Relaxed structures from a DFT study of SiH3CH3 adsorbed on Si-terminated PtSi(011) (axes b < a < c)

They can include metastable forms and reference structures, such as a clean host or a free molecule. Learned potentials proposed many of the starting structures, and made any amorphous part.

A slab (CH6Pt48Si49), relaxed in rev-vdW-DF2 with the first 48 atoms held:
104
Lattice="13.2958 0 0 -5.9615 11.8844 0 0 0 25" pbc="T T F"
Si 6.135 1.099 6
Si 12.101 1.52 6
Si 1.321 4.07 6
Si 7.286 4.491 6
Si -3.494 7.041 6
Si 2.472 7.462 6
Si 4.988 10.012 6
Si -2.342 10.433 6
Pt 3.877 0.831 6.859
Pt 8.06 2.352 6.859
Pt -0.938 3.802 6.859
Pt 3.245 5.323 6.859
Pt 7.544 6.773 6.859
Pt -1.569 8.294 6.859
Pt 2.729 9.744 6.859
Pt 6.912 11.265 6.859
Pt 10.164 0.376 7.21
Pt 1.167 1.826 7.21
Pt 5.35 3.347 7.21
Pt 9.648 4.797 7.21
Pt 0.535 6.318 7.21
Pt 4.834 7.768 7.21
Pt -4.279 9.289 7.21
Pt 0.019 10.739 7.21
Si 7.906 0.108 8.069
Si 10.422 2.658 8.069
Si 3.091 3.079 8.069
Si 5.607 5.629 8.069
Si -1.723 6.051 8.069
Si 0.793 8.601 8.069
Si 6.758 9.022 8.069
Si -4.021 11.572 8.069
Si 4.608 0.151 9.099
Si 7.124 2.701 9.099
Si -0.206 3.122 9.099
Si 2.31 5.672 9.099
Si 8.275 6.093 9.099
Si -2.505 8.643 9.099
Si 3.461 9.065 9.099
Si 5.977 11.615 9.099
Pt 0.567 0.984 9.958
Pt 4.866 2.433 9.958
Pt 9.049 3.955 9.958
Pt 0.051 5.405 9.958
Pt 4.234 6.926 9.958
Pt 8.533 8.376 9.958
Pt -0.58 9.897 9.958
Pt 3.719 11.347 9.958
Pt 6.954 0.474 10.264
Pt 11.176 1.97 10.266
Pt 2.138 3.445 10.266
Pt 6.361 4.942 10.267
Pt -2.676 6.416 10.267
Pt 1.546 7.912 10.265
Pt 5.806 9.387 10.266
Pt -3.268 10.884 10.266
Si 2.845 1.303 11.117
Si 8.944 1.641 11.119
Si -1.97 4.273 11.121
Si 4.129 4.612 11.12
Si 6.512 7.244 11.121
Si -0.685 7.583 11.121
Si 1.699 10.214 11.119
Si 7.797 10.554 11.121
Si -0.437 1.228 12.289
Si 5.534 1.646 12.288
Si 8.046 4.199 12.288
Si 0.718 4.618 12.289
Si 3.232 7.17 12.289
Si 9.201 7.589 12.289
Si -1.584 10.139 12.29
Si 4.387 10.559 12.288
Pt 10.534 0.985 13.048
Pt 1.544 2.43 13.048
Pt 5.72 3.955 13.048
Pt 10.026 5.401 13.049
Pt 0.905 6.928 13.047
Pt 5.213 8.371 13.048
Pt -3.911 9.899 13.048
Pt 0.4 11.343 13.041
Pt 3.576 0.427 13.191
Pt 7.836 1.904 13.198
Pt -1.238 3.402 13.2
Pt 3.02 4.877 13.198
Pt 7.244 6.371 13.2
Pt -1.795 7.847 13.2
Pt 2.43 9.342 13.199
Pt 6.687 10.818 13.199
Si 1.295 0.174 14.165
Si 3.808 2.722 14.158
Si 9.775 3.143 14.164
Si -1 5.694 14.164
Si 4.963 6.114 14.164
Si 7.483 8.663 14.164
Si 0.147 9.088 14.163
Si 2.668 11.632 14.163
H 6.154 1.503 16.124
H -1.652 10.929 16.236
C 6.054 1.034 17.114
H 3.265 1.052 17.089
H 6.901 0.345 17.247
Si 4.422 0.119 17.271
H 6.134 1.824 17.875
H -1.656 11.37 18.619

A slab (CH6Pt48Si49), relaxed in rev-vdW-DF2 with the first 48 atoms held:
104
Lattice="13.2958 0 0 -5.9615 11.8844 0 0 0 25" pbc="T T F"
Si 6.135 1.099 6
Si 12.101 1.52 6
Si 1.321 4.07 6
Si 7.286 4.491 6
Si -3.494 7.041 6
Si 2.472 7.462 6
Si 4.988 10.012 6
Si -2.342 10.433 6
Pt 3.877 0.831 6.859
Pt 8.06 2.352 6.859
Pt -0.938 3.802 6.859
Pt 3.245 5.323 6.859
Pt 7.544 6.773 6.859
Pt -1.569 8.294 6.859
Pt 2.729 9.744 6.859
Pt 6.912 11.265 6.859
Pt 10.164 0.376 7.21
Pt 1.167 1.826 7.21
Pt 5.35 3.347 7.21
Pt 9.648 4.797 7.21
Pt 0.535 6.318 7.21
Pt 4.834 7.768 7.21
Pt -4.279 9.289 7.21
Pt 0.019 10.739 7.21
Si 7.906 0.108 8.069
Si 10.422 2.658 8.069
Si 3.091 3.079 8.069
Si 5.607 5.629 8.069
Si -1.723 6.051 8.069
Si 0.793 8.601 8.069
Si 6.758 9.022 8.069
Si -4.021 11.572 8.069
Si 4.608 0.151 9.099
Si 7.124 2.701 9.099
Si -0.206 3.122 9.099
Si 2.31 5.672 9.099
Si 8.275 6.093 9.099
Si -2.505 8.643 9.099
Si 3.461 9.065 9.099
Si 5.977 11.615 9.099
Pt 0.567 0.984 9.958
Pt 4.866 2.433 9.958
Pt 9.049 3.955 9.958
Pt 0.051 5.405 9.958
Pt 4.234 6.926 9.958
Pt 8.533 8.376 9.958
Pt -0.58 9.897 9.958
Pt 3.719 11.347 9.958
Pt 6.952 0.474 10.265
Pt 11.175 1.97 10.266
Pt 2.139 3.445 10.267
Pt 6.361 4.942 10.266
Pt -2.676 6.416 10.266
Pt 1.547 7.913 10.267
Pt 5.806 9.388 10.263
Pt -3.268 10.883 10.266
Si 2.844 1.302 11.121
Si 8.943 1.641 11.12
Si -1.97 4.273 11.121
Si 4.129 4.612 11.122
Si 6.515 7.243 11.117
Si -0.685 7.583 11.12
Si 1.697 10.216 11.117
Si 7.796 10.554 11.121
Si -0.436 1.226 12.289
Si 5.532 1.648 12.289
Si 8.046 4.198 12.289
Si 0.72 4.617 12.289
Si 3.23 7.168 12.29
Si 9.202 7.587 12.288
Si -1.585 10.141 12.288
Si 4.386 10.559 12.289
Pt 10.533 0.985 13.048
Pt 1.544 2.429 13.049
Pt 5.719 3.956 13.049
Pt 10.028 5.399 13.048
Pt 0.905 6.926 13.049
Pt 5.211 8.371 13.033
Pt -3.909 9.897 13.049
Pt 0.396 11.345 13.046
Pt 3.576 0.43 13.2
Pt 7.834 1.905 13.198
Pt -1.237 3.4 13.2
Pt 3.021 4.876 13.201
Pt 7.244 6.37 13.197
Pt -1.793 7.846 13.198
Pt 2.426 9.341 13.195
Pt 6.689 10.816 13.199
Si 1.294 0.172 14.165
Si 3.814 2.722 14.164
Si 9.777 3.143 14.164
Si -0.999 5.691 14.164
Si 4.968 6.116 14.169
Si 7.478 8.659 14.158
Si 0.144 9.088 14.163
Si 2.666 11.633 14.16
H 2.908 7.996 16.059
H 4.807 10.399 16.392
H 5.88 8.265 16.776
C 3.113 8.296 17.098
Si 4.771 9.163 17.235
H 2.297 8.958 17.425
H 3.093 7.391 17.723
H 5.045 9.552 18.651

A slab (CH6Pt48Si49), relaxed in rev-vdW-DF2 with the first 48 atoms held:
104
Lattice="13.2958 0 0 -5.9615 11.8844 0 0 0 25" pbc="T T F"
Si 6.135 1.099 6
Si 12.101 1.52 6
Si 1.321 4.07 6
Si 7.286 4.491 6
Si -3.494 7.041 6
Si 2.472 7.462 6
Si 4.988 10.012 6
Si -2.342 10.433 6
Pt 3.877 0.831 6.859
Pt 8.06 2.352 6.859
Pt -0.938 3.802 6.859
Pt 3.245 5.323 6.859
Pt 7.544 6.773 6.859
Pt -1.569 8.294 6.859
Pt 2.729 9.744 6.859
Pt 6.912 11.265 6.859
Pt 10.164 0.376 7.21
Pt 1.167 1.826 7.21
Pt 5.35 3.347 7.21
Pt 9.648 4.797 7.21
Pt 0.535 6.318 7.21
Pt 4.834 7.768 7.21
Pt -4.279 9.289 7.21
Pt 0.019 10.739 7.21
Si 7.906 0.108 8.069
Si 10.422 2.658 8.069
Si 3.091 3.079 8.069
Si 5.607 5.629 8.069
Si -1.723 6.051 8.069
Si 0.793 8.601 8.069
Si 6.758 9.022 8.069
Si -4.021 11.572 8.069
Si 4.608 0.151 9.099
Si 7.124 2.701 9.099
Si -0.206 3.122 9.099
Si 2.31 5.672 9.099
Si 8.275 6.093 9.099
Si -2.505 8.643 9.099
Si 3.461 9.065 9.099
Si 5.977 11.615 9.099
Pt 0.567 0.984 9.958
Pt 4.866 2.433 9.958
Pt 9.049 3.955 9.958
Pt 0.051 5.405 9.958
Pt 4.234 6.926 9.958
Pt 8.533 8.376 9.958
Pt -0.58 9.897 9.958
Pt 3.719 11.347 9.958
Pt 6.949 0.472 10.273
Pt 11.174 1.97 10.266
Pt 2.138 3.447 10.267
Pt 6.36 4.941 10.266
Pt -2.677 6.414 10.264
Pt 1.547 7.91 10.266
Pt 5.805 9.387 10.268
Pt -3.274 10.883 10.266
Si 2.84 1.305 11.122
Si 8.944 1.639 11.125
Si -1.968 4.273 11.122
Si 4.129 4.61 11.125
Si 6.51 7.244 11.121
Si -0.689 7.58 11.111
Si 1.715 10.216 11.101
Si 7.791 10.556 11.124
Si -0.436 1.232 12.292
Si 5.53 1.648 12.288
Si 8.048 4.195 12.286
Si 0.717 4.622 12.296
Si 3.238 7.163 12.288
Si 9.196 7.592 12.288
Si -1.618 10.158 12.267
Si 4.392 10.564 12.285
Pt 5.726 3.953 13.044
Pt 10.025 5.406 13.049
Pt 10.534 0.987 13.05
Pt 1.543 2.434 13.054
Pt 0.911 6.927 13.054
Pt 5.217 8.373 13.053
Pt -3.92 9.899 13.056
Pt 0.386 11.338 13.052
Pt 3.569 0.438 13.206
Pt 7.833 1.896 13.204
Pt -1.239 3.406 13.202
Pt 3.022 4.873 13.208
Pt 7.248 6.368 13.197
Pt -1.797 7.847 13.205
Pt 2.448 9.347 13.183
Pt 6.687 10.822 13.207
Si 0.154 9.088 14.024
Si 1.287 0.183 14.174
Si 3.819 2.727 14.171
Si 9.775 3.147 14.163
Si -1.008 5.692 14.189
Si 4.969 6.111 14.166
Si 7.475 8.659 14.171
Si 2.668 11.632 14.181
H 0.236 9.144 16.022
H 3.149 8.258 16.277
H 2.126 6.808 16.386
C 2.441 7.716 16.922
Si 0.972 8.787 17.34
H 2.969 7.414 17.839
H 1.345 10.094 17.952
H -0.047 8.088 18.174

A slab (CH6Pt48Si49), relaxed in rev-vdW-DF2 with the first 48 atoms held:
104
Lattice="13.2958 0 0 -5.9615 11.8844 0 0 0 25" pbc="T T F"
Si 6.135 1.099 6
Si 12.101 1.52 6
Si 1.321 4.07 6
Si 7.286 4.491 6
Si -3.494 7.041 6
Si 2.472 7.462 6
Si 4.988 10.012 6
Si -2.342 10.433 6
Pt 3.877 0.831 6.859
Pt 8.06 2.352 6.859
Pt -0.938 3.802 6.859
Pt 3.245 5.323 6.859
Pt 7.544 6.773 6.859
Pt -1.569 8.294 6.859
Pt 2.729 9.744 6.859
Pt 6.912 11.265 6.859
Pt 10.164 0.376 7.21
Pt 1.167 1.826 7.21
Pt 5.35 3.347 7.21
Pt 9.648 4.797 7.21
Pt 0.535 6.318 7.21
Pt 4.834 7.768 7.21
Pt -4.279 9.289 7.21
Pt 0.019 10.739 7.21
Si 7.906 0.108 8.069
Si 10.422 2.658 8.069
Si 3.091 3.079 8.069
Si 5.607 5.629 8.069
Si -1.723 6.051 8.069
Si 0.793 8.601 8.069
Si 6.758 9.022 8.069
Si -4.021 11.572 8.069
Si 4.608 0.151 9.099
Si 7.124 2.701 9.099
Si -0.206 3.122 9.099
Si 2.31 5.672 9.099
Si 8.275 6.093 9.099
Si -2.505 8.643 9.099
Si 3.461 9.065 9.099
Si 5.977 11.615 9.099
Pt 0.567 0.984 9.958
Pt 4.866 2.433 9.958
Pt 9.049 3.955 9.958
Pt 0.051 5.405 9.958
Pt 4.234 6.926 9.958
Pt 8.533 8.376 9.958
Pt -0.58 9.897 9.958
Pt 3.719 11.347 9.958
Pt 6.953 0.474 10.266
Pt 11.175 1.97 10.266
Pt 2.139 3.446 10.262
Pt 6.361 4.941 10.266
Pt -2.676 6.415 10.266
Pt 1.547 7.913 10.266
Pt 5.806 9.387 10.266
Pt -3.269 10.884 10.266
Si 2.848 1.302 11.116
Si 8.944 1.641 11.121
Si -1.97 4.273 11.12
Si 4.13 4.612 11.121
Si 6.511 7.244 11.121
Si -0.686 7.583 11.119
Si 1.698 10.215 11.121
Si 7.795 10.555 11.122
Si -0.439 1.227 12.29
Si 5.533 1.646 12.289
Si 8.043 4.199 12.289
Si 0.718 4.618 12.288
Si 3.231 7.168 12.289
Si 9.198 7.59 12.288
Si -1.583 10.141 12.288
Si 4.387 10.559 12.289
Pt 10.532 0.985 13.049
Pt 1.545 2.43 13.029
Pt 5.719 3.955 13.05
Pt 10.023 5.402 13.048
Pt 0.905 6.928 13.046
Pt 5.212 8.371 13.049
Pt -3.91 9.898 13.048
Pt 0.399 11.342 13.048
Pt 3.576 0.428 13.196
Pt 7.835 1.904 13.199
Pt -1.241 3.401 13.199
Pt 3.021 4.873 13.2
Pt 7.242 6.372 13.2
Pt -1.795 7.848 13.197
Pt 2.43 9.342 13.2
Pt 6.688 10.819 13.201
Si 1.298 0.175 14.162
Si 3.81 2.715 14.165
Si 9.774 3.144 14.166
Si -1.007 5.696 14.159
Si 4.961 6.114 14.166
Si 7.481 8.664 14.164
Si 0.148 9.085 14.165
Si 2.667 11.633 14.164
H 1.638 4.999 16.059
H -0.251 2.587 16.38
H 2.085 2.035 16.708
C 1.415 4.707 17.097
Si 0.959 2.89 17.205
H 0.59 5.34 17.457
H 2.304 4.923 17.707
H 0.675 2.501 18.619

A slab (CH6Pt48Si49), relaxed in rev-vdW-DF2 with the first 48 atoms held:
104
Lattice="13.2958 0 0 -5.9615 11.8844 0 0 0 25" pbc="T T F"
Si 6.135 1.099 6
Si 12.101 1.52 6
Si 1.321 4.07 6
Si 7.286 4.491 6
Si -3.494 7.041 6
Si 2.472 7.462 6
Si 4.988 10.012 6
Si -2.342 10.433 6
Pt 3.877 0.831 6.859
Pt 8.06 2.352 6.859
Pt -0.938 3.802 6.859
Pt 3.245 5.323 6.859
Pt 7.544 6.773 6.859
Pt -1.569 8.294 6.859
Pt 2.729 9.744 6.859
Pt 6.912 11.265 6.859
Pt 10.164 0.376 7.21
Pt 1.167 1.826 7.21
Pt 5.35 3.347 7.21
Pt 9.648 4.797 7.21
Pt 0.535 6.318 7.21
Pt 4.834 7.768 7.21
Pt -4.279 9.289 7.21
Pt 0.019 10.739 7.21
Si 7.906 0.108 8.069
Si 10.422 2.658 8.069
Si 3.091 3.079 8.069
Si 5.607 5.629 8.069
Si -1.723 6.051 8.069
Si 0.793 8.601 8.069
Si 6.758 9.022 8.069
Si -4.021 11.572 8.069
Si 4.608 0.151 9.099
Si 7.124 2.701 9.099
Si -0.206 3.122 9.099
Si 2.31 5.672 9.099
Si 8.275 6.093 9.099
Si -2.505 8.643 9.099
Si 3.461 9.065 9.099
Si 5.977 11.615 9.099
Pt 0.567 0.984 9.958
Pt 4.866 2.433 9.958
Pt 9.049 3.955 9.958
Pt 0.051 5.405 9.958
Pt 4.234 6.926 9.958
Pt 8.533 8.376 9.958
Pt -0.58 9.897 9.958
Pt 3.719 11.347 9.958
Pt 6.953 0.472 10.266
Pt 11.176 1.97 10.268
Pt 2.139 3.444 10.266
Pt 6.36 4.94 10.264
Pt -2.674 6.41 10.265
Pt 1.55 7.913 10.267
Pt 5.803 9.386 10.266
Pt -3.267 10.88 10.273
Si 2.843 1.302 11.125
Si 8.944 1.639 11.121
Si -1.966 4.269 11.124
Si 4.128 4.614 11.122
Si 6.511 7.239 11.111
Si -0.681 7.58 11.123
Si 1.696 10.214 11.125
Si 7.789 10.57 11.1
Si -0.435 1.235 12.285
Si 5.53 1.648 12.286
Si 8.051 4.196 12.288
Si 0.723 4.619 12.292
Si 3.237 7.17 12.296
Si 9.232 7.565 12.267
Si -1.58 10.138 12.288
Si 4.377 10.563 12.288
Pt 5.725 3.957 13.049
Pt 0.393 11.347 13.044
Pt 10.533 0.99 13.053
Pt 1.547 2.43 13.05
Pt 10.033 5.391 13.056
Pt 0.911 6.927 13.054
Pt 5.21 8.377 13.054
Pt -3.908 9.885 13.052
Pt 3.571 0.424 13.204
Pt 7.83 1.906 13.197
Pt -1.233 3.402 13.207
Pt 3.026 4.877 13.203
Pt 7.246 6.369 13.205
Pt -1.783 7.843 13.206
Pt 2.427 9.343 13.208
Pt 6.684 10.836 13.183
Si 7.481 8.669 14.023
Si 1.294 0.173 14.181
Si 3.818 2.721 14.163
Si 9.777 3.136 14.171
Si -0.987 5.689 14.174
Si 4.967 6.108 14.189
Si 0.152 9.093 14.171
Si 2.662 11.638 14.166
H 7.499 8.77 16.018
H 5.424 11.001 16.274
H 4.572 9.444 16.386
C 5.25 10.127 16.92
Si 6.858 9.279 17.337
H 4.748 10.468 17.838
H 7.87 10.189 17.942
H 6.68 8.059 18.174
